Relaxed structures from a DFT study of the MnP-type NiSi(010) / 28.1 O atoms per nm² / MnP-type NiSi(010) junction

They can include metastable forms and reference structures, such as a clean host or a free molecule. Learned potentials proposed many of the starting structures, and made any amorphous part.

One of the parted halves (Ni34O14Si35), relaxed in r2SCAN with the first 24 atoms held:
83
Lattice="7.5598 0 0 0.6486 7.5319 0 0 0 44" pbc="T T F"
Ni 3.726 0.342 32.222
Ni 1.496 1.765 32.222
Si 6.803 1.978 32.222
Si 3.706 2.606 32.222
Ni 7.83 4.108 32.222
Ni 5.601 5.531 32.222
Si 3.347 5.744 32.222
Si 7.811 6.372 32.222
Si 2.146 0.186 33.894
Ni 7.452 0.4 33.894
Ni 5.223 1.823 33.894
Si 1.787 3.325 33.894
Si 6.251 3.952 33.894
Ni 3.997 4.166 33.894
Ni 1.768 5.589 33.894
Si 5.891 7.091 33.894
Ni 3.726 0.342 35.566
Ni 1.496 1.765 35.566
Si 6.803 1.978 35.566
Si 3.706 2.606 35.566
Ni 7.83 4.108 35.566
Ni 5.601 5.531 35.566
Si 3.347 5.744 35.566
Si 7.811 6.372 35.566
O 1.802 1.487 19.809
O 3.34 6.443 19.933
O 7.669 3.519 19.973
O 2.709 3.9 20.065
O 5.219 4.542 20.104
O 7.325 6.124 20.176
Si 1.511 2.928 20.509
O 6.045 1.13 20.594
Si 6.74 4.668 20.608
Si 3.748 5.002 20.576
Si 2.231 0.232 20.734
Si 7.531 7.363 21.175
O 3.485 0.701 21.645
O 1.522 7.453 21.597
Si 5.008 1.124 21.884
O 1.484 2.745 22.127
O 6.854 4.632 22.207
O 3.682 5.155 22.181
O 6.525 7.374 22.533
O 5.127 2.451 22.742
Si 1.509 2.928 23.765
Si 7.017 4.913 23.807
Si 3.499 5.035 23.797
Si 5.185 2.607 24.417
Ni 6.258 6.829 24.524
Ni 1.483 5.001 24.799
Ni 3.186 3.27 25.188
Ni 7.322 3.318 25.246
Ni 5.227 4.748 25.193
Si 1.031 7.07 25.342
Ni 3.871 1.016 25.445
Ni 1.391 1.565 25.549
Ni 3.406 6.422 25.489
Ni 6.414 1.205 25.605
Ni 7.146 5.642 26.648
Si 5.429 7.035 26.785
Si 1.654 3.402 26.998
Si 2.283 0.279 27.223
Si 6.078 3.706 27.18
Ni 1.865 5.661 27.325
Ni 3.869 4.187 27.357
Ni 7.566 0.368 27.503
Ni 5.099 1.737 27.504
Ni 7.827 4.066 28.83
Ni 5.623 5.529 28.761
Ni 1.511 1.802 28.871
Si 6.795 2.001 28.912
Si 3.639 2.628 28.943
Si 3.378 5.784 28.936
Si 7.804 6.292 28.915
Ni 3.718 0.332 28.994
Ni 7.437 0.392 30.523
Si 1.762 3.329 30.549
Si 6.252 3.983 30.527
Si 5.902 7.049 30.513
Si 2.121 0.191 30.574
Ni 5.221 1.822 30.574
Ni 4.001 4.18 30.576
Ni 1.759 5.584 30.58

One of the parted halves (Ni29O3Si28), relaxed in r2SCAN with the first 24 atoms held:
60
Lattice="7.5598 0 0 0.6486 7.5319 0 0 0 44" pbc="T T F"
Si 1.579 0.156 6.5
Si 6.043 0.783 6.5
Ni 2.607 2.285 6.5
Ni 0.377 3.708 6.5
Si 5.684 3.922 6.5
Si 2.587 4.549 6.5
Ni 6.711 6.051 6.5
Ni 4.482 7.474 6.5
Ni 0 0 8.172
Si 4.124 1.502 8.172
Si 1.027 2.13 8.172
Ni 6.333 2.343 8.172
Ni 4.104 3.766 8.172
Si 0.668 5.268 8.172
Si 5.132 5.896 8.172
Ni 2.878 6.109 8.172
Si 1.579 0.156 9.844
Si 6.043 0.783 9.844
Ni 2.607 2.285 9.844
Ni 0.377 3.708 9.844
Si 5.684 3.922 9.844
Si 2.587 4.549 9.844
Ni 6.711 6.051 9.844
Ni 4.482 7.474 9.844
Ni 0.01 0.002 11.525
Si 4.114 1.505 11.513
Si 1.031 2.134 11.513
Ni 6.332 2.347 11.5
Ni 4.093 3.774 11.517
Si 0.681 5.275 11.504
Si 5.126 5.892 11.501
Ni 2.876 6.113 11.505
Si 6.025 0.774 13.143
Si 1.619 0.145 13.191
Ni 2.607 2.285 13.169
Ni 0.383 3.73 13.152
Si 5.689 3.941 13.159
Si 2.586 4.577 13.231
Ni 6.702 6.043 13.163
Ni 4.496 7.457 13.174
Ni 7.537 0.044 14.731
Ni 6.324 2.345 14.732
Si 4.22 1.503 14.8
Si 0.969 2.14 14.791
Ni 4.135 3.757 14.798
Si 0.643 5.305 14.829
Si 5.073 5.848 14.832
Ni 2.851 6.115 14.936
Ni 2.651 2.253 16.174
Ni 0.431 3.733 16.349
Ni 4.611 7.49 16.345
Ni 6.596 5.855 16.384
Si 1.586 0.401 16.553
Si 2.87 4.414 16.696
Si 6.177 0.823 16.754
Si 5.533 3.805 16.807
Ni 1.364 5.964 16.946
O 0.106 0.343 17.523
O 6.024 2.342 17.485
O 4.19 4.243 17.73

One of the parted halves (Ni34O13Si35), relaxed in r2SCAN with the first 24 atoms held:
82
Lattice="7.5598 0 0 0.6486 7.5319 0 0 0 44" pbc="T T F"
Ni 3.726 0.342 32.222
Ni 1.496 1.765 32.222
Si 6.803 1.978 32.222
Si 3.706 2.606 32.222
Ni 7.83 4.108 32.222
Ni 5.601 5.531 32.222
Si 3.347 5.744 32.222
Si 7.811 6.372 32.222
Si 2.146 0.186 33.894
Ni 7.452 0.4 33.894
Ni 5.223 1.823 33.894
Si 1.787 3.325 33.894
Si 6.251 3.952 33.894
Ni 3.997 4.166 33.894
Ni 1.768 5.589 33.894
Si 5.891 7.091 33.894
Ni 3.726 0.342 35.566
Ni 1.496 1.765 35.566
Si 6.803 1.978 35.566
Si 3.706 2.606 35.566
Ni 7.83 4.108 35.566
Ni 5.601 5.531 35.566
Si 3.347 5.744 35.566
Si 7.811 6.372 35.566
O 0.376 2.809 20.025
O 3.561 5.82 20.033
O 2.157 0.801 20.113
O 2.965 3.252 20.081
O 5.479 3.986 20.088
Si 1.795 2.287 20.612
Si 3.99 4.367 20.594
Si 6.958 3.891 20.722
O 7.696 5.329 20.774
Si 3.224 7.061 21.016
O 6.433 0.269 21.459
Si 7.92 6.463 21.938
O 1.961 6.728 21.981
O 4.5 7.303 21.966
O 3.859 4.468 22.222
O 1.781 2.265 22.253
O 6.781 3.422 22.256
Si 5.262 0.238 22.636
O 4.943 1.781 23.065
Si 6.958 4.182 23.668
Si 1.675 2.569 23.841
Si 3.529 4.662 23.794
Ni 7.02 6.279 23.996
Si 5.116 2.259 24.637
Ni 1.354 4.626 24.791
Ni 5.319 4.556 25.173
Si 1.254 6.891 25.287
Ni 3.215 3.128 25.381
Ni 6.18 0.492 25.533
Ni 7.152 2.893 25.464
Ni 3.652 0.709 25.568
Ni 3.33 5.952 25.569
Ni 1.368 1.447 25.67
Ni 7.215 5.597 26.555
Si 5.28 6.604 26.642
Si 1.615 3.374 27.057
Ni 5.138 1.826 27.235
Si 2.262 0.12 27.268
Si 6.082 3.811 27.298
Ni 7.556 0.387 27.449
Ni 3.894 4.233 27.421
Ni 1.817 5.611 27.444
Ni 5.634 5.543 28.818
Ni 1.502 1.788 28.872
Si 6.739 1.954 28.865
Si 3.68 2.584 28.886
Ni 7.807 4.073 28.874
Si 7.767 6.34 28.909
Ni 3.76 0.337 28.962
Si 3.4 5.797 28.985
Ni 7.444 0.407 30.535
Si 1.774 3.322 30.538
Si 6.245 3.953 30.548
Si 5.909 7.069 30.539
Si 2.137 0.212 30.561
Ni 5.214 1.818 30.586
Ni 3.997 4.159 30.559
Ni 1.757 5.593 30.565

One of the parted halves (Ni29O2Si28), relaxed in r2SCAN with the first 24 atoms held:
59
Lattice="7.5598 0 0 0.6486 7.5319 0 0 0 44" pbc="T T F"
Si 1.579 0.156 6.5
Si 6.043 0.783 6.5
Ni 2.607 2.285 6.5
Ni 0.377 3.708 6.5
Si 5.684 3.922 6.5
Si 2.587 4.549 6.5
Ni 6.711 6.051 6.5
Ni 4.482 7.474 6.5
Ni 0 0 8.172
Si 4.124 1.502 8.172
Si 1.027 2.13 8.172
Ni 6.333 2.343 8.172
Ni 4.104 3.766 8.172
Si 0.668 5.268 8.172
Si 5.132 5.896 8.172
Ni 2.878 6.109 8.172
Si 1.579 0.156 9.844
Si 6.043 0.783 9.844
Ni 2.607 2.285 9.844
Ni 0.377 3.708 9.844
Si 5.684 3.922 9.844
Si 2.587 4.549 9.844
Ni 6.711 6.051 9.844
Ni 4.482 7.474 9.844
Si 4.118 1.498 11.518
Si 1.022 2.118 11.506
Ni 6.331 2.337 11.514
Ni 4.09 3.77 11.501
Si 0.681 5.276 11.495
Si 5.123 5.899 11.504
Ni 2.868 6.121 11.516
Ni 0.653 7.531 11.507
Ni 0.38 3.726 13.14
Si 5.686 3.952 13.131
Si 1.567 0.146 13.242
Si 6.061 0.751 13.168
Ni 2.587 2.281 13.152
Si 2.575 4.553 13.198
Ni 6.722 6.043 13.17
Ni 4.488 7.458 13.173
Ni 6.312 2.382 14.699
Si 4.178 1.535 14.766
Si 0.966 2.165 14.822
Ni 4.133 3.762 14.77
Si 0.67 5.318 14.822
Si 5.133 5.801 14.835
Ni 2.897 6.082 14.842
Ni 7.532 0.071 14.949
Ni 2.644 2.292 16.205
Ni 4.537 7.447 16.226
Ni 0.464 3.777 16.384
Ni 6.677 5.98 16.409
Si 1.71 0.344 16.491
Si 5.925 0.817 16.527
Si 3.008 4.445 16.729
Si 5.69 3.733 16.778
Ni 1.46 5.97 16.898
O 6.063 2.204 17.477
O 4.363 4.216 17.699

One of the parted halves (Ni34O14Si35), relaxed in r2SCAN with the first 24 atoms held:
83
Lattice="7.5598 0 0 0.6486 7.5319 0 0 0 44" pbc="T T F"
Ni 3.726 0.342 32.222
Ni 1.496 1.765 32.222
Si 6.803 1.978 32.222
Si 3.706 2.606 32.222
Ni 7.83 4.108 32.222
Ni 5.601 5.531 32.222
Si 3.347 5.744 32.222
Si 7.811 6.372 32.222
Si 2.146 0.186 33.894
Ni 7.452 0.4 33.894
Ni 5.223 1.823 33.894
Si 1.787 3.325 33.894
Si 6.251 3.952 33.894
Ni 3.997 4.166 33.894
Ni 1.768 5.589 33.894
Si 5.891 7.091 33.894
Ni 3.726 0.342 35.566
Ni 1.496 1.765 35.566
Si 6.803 1.978 35.566
Si 3.706 2.606 35.566
Ni 7.83 4.108 35.566
Ni 5.601 5.531 35.566
Si 3.347 5.744 35.566
Si 7.811 6.372 35.566
O 5.88 6.035 19.304
O 0.451 1.538 19.778
O 6.197 3.364 19.804
O 2.1 6.456 19.831
O 3.736 4.374 19.864
Si 5.306 4.67 20.058
O 1.164 4.03 20.324
Si 7.579 2.918 20.53
Si 0.788 0.186 20.597
Si 2.412 5.018 20.555
Si 6.099 6.743 20.785
O 4.398 0.408 21.01
O 7.581 7.193 21.2
O 5.63 5.345 21.544
O 1.818 0.689 21.733
O 7.291 2.698 22.12
O 2.654 5.277 22.13
Si 3.351 0.721 22.204
O 3.733 2.176 22.77
O 4.125 7.055 23.314
Si 3.109 5.728 23.657
Si 7.376 2.736 23.758
Si 4.087 2.752 24.273
Si 7.246 5.68 24.259
Ni 5.592 7.198 24.707
Si 7.039 0.391 24.832
Ni 5.339 4.599 24.985
Ni 1.689 6.451 25.209
Ni 1.235 1.683 25.257
Ni 2.89 4.255 25.269
Ni 5.918 2.199 25.39
Ni 0.367 3.959 25.457
Ni 3.51 1.733 26.186
Ni 4.082 6.254 26.539
Ni 7.031 5.918 26.62
Si 5.114 0.136 26.874
Si 1.951 0.265 26.996
Si 1.788 3.127 27.058
Si 6.216 3.892 27.064
Ni 7.358 0.618 27.287
Ni 1.788 5.429 27.367
Ni 3.951 4.053 27.459
Ni 5.254 2.043 27.803
Ni 3.67 0.315 28.793
Ni 5.642 5.522 28.781
Si 7.807 6.419 28.815
Ni 1.509 1.71 28.905
Ni 7.863 4.109 28.852
Si 3.387 5.762 28.872
Si 6.939 2.045 29.091
Si 3.555 2.577 29.063
Si 2.178 0.167 30.539
Ni 5.226 1.827 30.55
Si 6.257 4.039 30.524
Ni 1.771 5.611 30.513
Si 5.868 7.073 30.472
Ni 7.467 0.371 30.585
Si 1.736 3.346 30.566
Ni 3.987 4.194 30.588

One of the parted halves (Ni29O16Si35), relaxed in r2SCAN with the first 24 atoms held:
80
Lattice="7.5598 0 0 0.6486 7.5319 0 0 0 44" pbc="T T F"
Si 1.579 0.156 6.5
Si 6.043 0.783 6.5
Ni 2.607 2.285 6.5
Ni 0.377 3.708 6.5
Si 5.684 3.922 6.5
Si 2.587 4.549 6.5
Ni 6.711 6.051 6.5
Ni 4.482 7.474 6.5
Ni 0 0 8.172
Si 4.124 1.502 8.172
Si 1.027 2.13 8.172
Ni 6.333 2.343 8.172
Ni 4.104 3.766 8.172
Si 0.668 5.268 8.172
Si 5.132 5.896 8.172
Ni 2.878 6.109 8.172
Si 1.579 0.156 9.844
Si 6.043 0.783 9.844
Ni 2.607 2.285 9.844
Ni 0.377 3.708 9.844
Si 5.684 3.922 9.844
Si 2.587 4.549 9.844
Ni 6.711 6.051 9.844
Ni 4.482 7.474 9.844
Ni 7.558 0.007 11.504
Si 4.121 1.507 11.52
Si 1.042 2.125 11.524
Ni 6.348 2.338 11.495
Ni 4.1 3.769 11.537
Si 0.666 5.273 11.506
Si 5.123 5.915 11.508
Ni 2.865 6.123 11.499
Si 5.751 3.922 13.105
Si 1.542 0.154 13.215
Si 6.047 0.775 13.189
Ni 2.581 2.271 13.206
Ni 0.4 3.711 13.197
Si 2.561 4.589 13.186
Ni 6.722 6.06 13.163
Ni 4.476 7.487 13.175
Ni 4.134 3.725 14.58
Ni 6.318 2.295 14.846
Si 0.709 5.336 14.833
Si 5.051 5.835 14.765
Ni 2.833 6.166 14.798
Si 4.072 1.453 14.949
Si 1.008 2.128 14.864
Ni 0.061 0.072 15.047
Si 5.655 3.931 16.242
Ni 2.608 2.669 16.266
Ni 0.353 3.72 16.314
Ni 6.71 6.013 16.342
Ni 4.505 7.287 16.449
Si 5.937 0.779 16.494
Si 1.749 0.506 16.721
Ni 1.591 5.834 16.995
O 4.868 3.83 17.692
O 5.571 6.316 17.943
O 5.889 1.379 18.008
Si 1.817 3.982 18.042
O 1.132 0.938 18.212
Si 5.393 4.954 18.77
Si 1.369 7.023 18.947
Si 5.734 0.869 19.545
O 2.037 3.397 19.529
O 6.727 4.403 19.551
O 7.499 7.244 19.732
O 4.224 0.438 19.907
O 4.264 5.05 19.902
O 2.409 6.926 20.187
O 6.041 2.093 20.559
Si 2.986 0.156 20.904
Si 6.631 3.539 20.946
Si 2.024 3.102 21.145
O 2.482 1.587 21.477
Si 4.252 5.041 21.529
O 0.513 3.372 21.634
O 2.986 4.128 21.939
O 5.642 4.325 21.975
O 4.126 6.588 22.022

One of the parted halves (Ni34Si28), relaxed in r2SCAN with the first 24 atoms held:
62
Lattice="7.5598 0 0 0.6486 7.5319 0 0 0 44" pbc="T T F"
Ni 3.726 0.342 32.222
Ni 1.496 1.765 32.222
Si 6.803 1.978 32.222
Si 3.706 2.606 32.222
Ni 7.83 4.108 32.222
Ni 5.601 5.531 32.222
Si 3.347 5.744 32.222
Si 7.811 6.372 32.222
Si 2.146 0.186 33.894
Ni 7.452 0.4 33.894
Ni 5.223 1.823 33.894
Si 1.787 3.325 33.894
Si 6.251 3.952 33.894
Ni 3.997 4.166 33.894
Ni 1.768 5.589 33.894
Si 5.891 7.091 33.894
Ni 3.726 0.342 35.566
Ni 1.496 1.765 35.566
Si 6.803 1.978 35.566
Si 3.706 2.606 35.566
Ni 7.83 4.108 35.566
Ni 5.601 5.531 35.566
Si 3.347 5.744 35.566
Si 7.811 6.372 35.566
Si 0.659 3.2 24.309
Ni 0.876 5.484 24.375
Si 6.368 6.556 24.586
Si 2.974 6.427 24.76
Ni 1.732 1.364 24.917
Ni 6.375 4.19 24.898
Ni 6.558 1.575 25.059
Si 4.597 2.836 25.143
Ni 4.132 0.554 25.194
Ni 2.658 3.948 25.205
Si 0.949 7.336 25.55
Ni 4.658 5.607 25.899
Ni 0.558 2.931 26.617
Ni 7.166 5.73 26.744
Si 2.701 2.186 26.782
Ni 3.059 7.489 26.936
Ni 1.897 5.382 27.05
Si 6.091 3.831 27.154
Si 5.602 7.217 27.178
Ni 5.063 1.838 27.371
Ni 7.384 0.47 27.537
Ni 3.879 4.011 27.461
Ni 5.567 5.51 28.828
Si 3.267 5.849 28.756
Ni 1.537 1.732 28.861
Si 6.803 2.085 28.915
Ni 7.834 4.097 28.877
Si 7.892 6.293 28.887
Ni 3.759 0.308 29.044
Si 3.658 2.536 29.096
Ni 7.425 0.387 30.509
Si 1.735 3.318 30.519
Si 6.241 3.986 30.528
Si 5.917 7.033 30.534
Si 2.107 0.181 30.556
Ni 5.236 1.81 30.609
Ni 3.975 4.204 30.559
Ni 1.769 5.583 30.565

One of the parted halves (Ni29Si27), relaxed in r2SCAN with the first 24 atoms held:
56
Lattice="7.5598 0 0 0.6486 7.5319 0 0 0 44" pbc="T T F"
Si 1.579 0.156 6.5
Si 6.043 0.783 6.5
Ni 2.607 2.285 6.5
Ni 0.377 3.708 6.5
Si 5.684 3.922 6.5
Si 2.587 4.549 6.5
Ni 6.711 6.051 6.5
Ni 4.482 7.474 6.5
Ni 0 0 8.172
Si 4.124 1.502 8.172
Si 1.027 2.13 8.172
Ni 6.333 2.343 8.172
Ni 4.104 3.766 8.172
Si 0.668 5.268 8.172
Si 5.132 5.896 8.172
Ni 2.878 6.109 8.172
Si 1.579 0.156 9.844
Si 6.043 0.783 9.844
Ni 2.607 2.285 9.844
Ni 0.377 3.708 9.844
Si 5.684 3.922 9.844
Si 2.587 4.549 9.844
Ni 6.711 6.051 9.844
Ni 4.482 7.474 9.844
Ni 0.002 0.008 11.504
Si 4.133 1.503 11.511
Si 1.017 2.125 11.501
Ni 6.325 2.349 11.512
Ni 4.098 3.771 11.511
Si 0.677 5.27 11.499
Si 5.116 5.885 11.498
Ni 2.87 6.112 11.508
Ni 2.604 2.28 13.134
Ni 6.709 6.052 13.117
Si 1.608 0.167 13.176
Si 6.058 0.78 13.187
Ni 0.37 3.711 13.153
Si 5.678 3.923 13.203
Si 2.572 4.547 13.192
Ni 4.505 7.47 13.17
Ni 0.032 0.023 14.786
Si 4.201 1.56 14.804
Si 1.02 2.154 14.841
Ni 6.351 2.35 14.812
Ni 4.072 3.801 14.798
Si 0.592 5.299 14.82
Si 5.114 5.805 14.84
Ni 2.864 6.107 14.81
Ni 2.703 2.278 16.281
Ni 0.434 3.759 16.341
Ni 4.557 7.461 16.271
Ni 6.644 6.092 16.357
Si 1.71 0.364 16.458
Si 6.033 0.782 16.459
Si 2.643 4.433 16.499
Ni 1.339 6.08 16.899

One of the parted halves (Ni34O16Si36), relaxed in r2SCAN with the first 24 atoms held:
86
Lattice="7.5598 0 0 0.6486 7.5319 0 0 0 44" pbc="T T F"
Ni 3.726 0.342 32.222
Ni 1.496 1.765 32.222
Si 6.803 1.978 32.222
Si 3.706 2.606 32.222
Ni 7.83 4.108 32.222
Ni 5.601 5.531 32.222
Si 3.347 5.744 32.222
Si 7.811 6.372 32.222
Si 2.146 0.186 33.894
Ni 7.452 0.4 33.894
Ni 5.223 1.823 33.894
Si 1.787 3.325 33.894
Si 6.251 3.952 33.894
Ni 3.997 4.166 33.894
Ni 1.768 5.589 33.894
Si 5.891 7.091 33.894
Ni 3.726 0.342 35.566
Ni 1.496 1.765 35.566
Si 6.803 1.978 35.566
Si 3.706 2.606 35.566
Ni 7.83 4.108 35.566
Ni 5.601 5.531 35.566
Si 3.347 5.744 35.566
Si 7.811 6.372 35.566
O 6.21 3.62 18.107
O 5.702 1.259 19.123
Si 6.802 2.427 19.087
O 0.702 1.727 19.168
Si 5.7 4.656 19.306
O 6.351 6.115 19.275
O 4.144 4.641 19.657
O 2.451 6.649 19.74
Si 6.433 7.505 20.148
Si 1.131 0.507 20.272
O 6.623 3.638 20.365
O 1.591 4.279 20.513
Si 2.896 5.278 20.565
O 7.226 0.118 20.856
O 4.537 0.048 21.105
O 2.178 1.128 21.294
Si 7.883 4.074 21.508
Si 3.545 0.84 22.134
O 3.329 5.445 22.075
O 0.253 2.71 22.329
O 7.435 5.371 22.289
O 4.147 2.256 22.589
O 4.007 7.412 23.4
Si 3.571 5.784 23.777
Si 7.585 2.587 23.971
Si 7.298 5.649 24.025
Si 4.304 2.791 24.179
Ni 5.66 7.196 24.675
Si 7.123 0.289 24.88
Ni 5.366 4.675 24.856
Ni 1.761 6.293 25.092
Ni 2.868 4.101 25.167
Ni 1.284 1.624 25.439
Ni 6.001 2.163 25.433
Ni 0.402 4.028 25.481
Ni 3.592 1.717 26.058
Ni 4.077 6.23 26.42
Ni 7.039 5.946 26.601
Si 5.095 0.123 26.881
Si 6.205 3.913 27.043
Si 1.996 0.204 27.074
Si 1.857 3.129 27.091
Ni 7.377 0.591 27.31
Ni 1.792 5.441 27.344
Ni 3.956 4.062 27.413
Ni 5.243 2.043 27.791
Ni 3.677 0.316 28.823
Ni 7.864 4.106 28.831
Ni 5.636 5.526 28.77
Si 7.807 6.405 28.81
Ni 1.509 1.707 28.93
Si 3.389 5.751 28.858
Si 6.931 2.048 29.076
Si 3.555 2.599 29.05
Si 2.173 0.157 30.549
Ni 5.228 1.833 30.549
Si 6.261 4.043 30.515
Ni 1.77 5.607 30.51
Si 5.873 7.072 30.474
Ni 7.463 0.369 30.579
Si 1.735 3.349 30.569
Ni 3.987 4.195 30.601
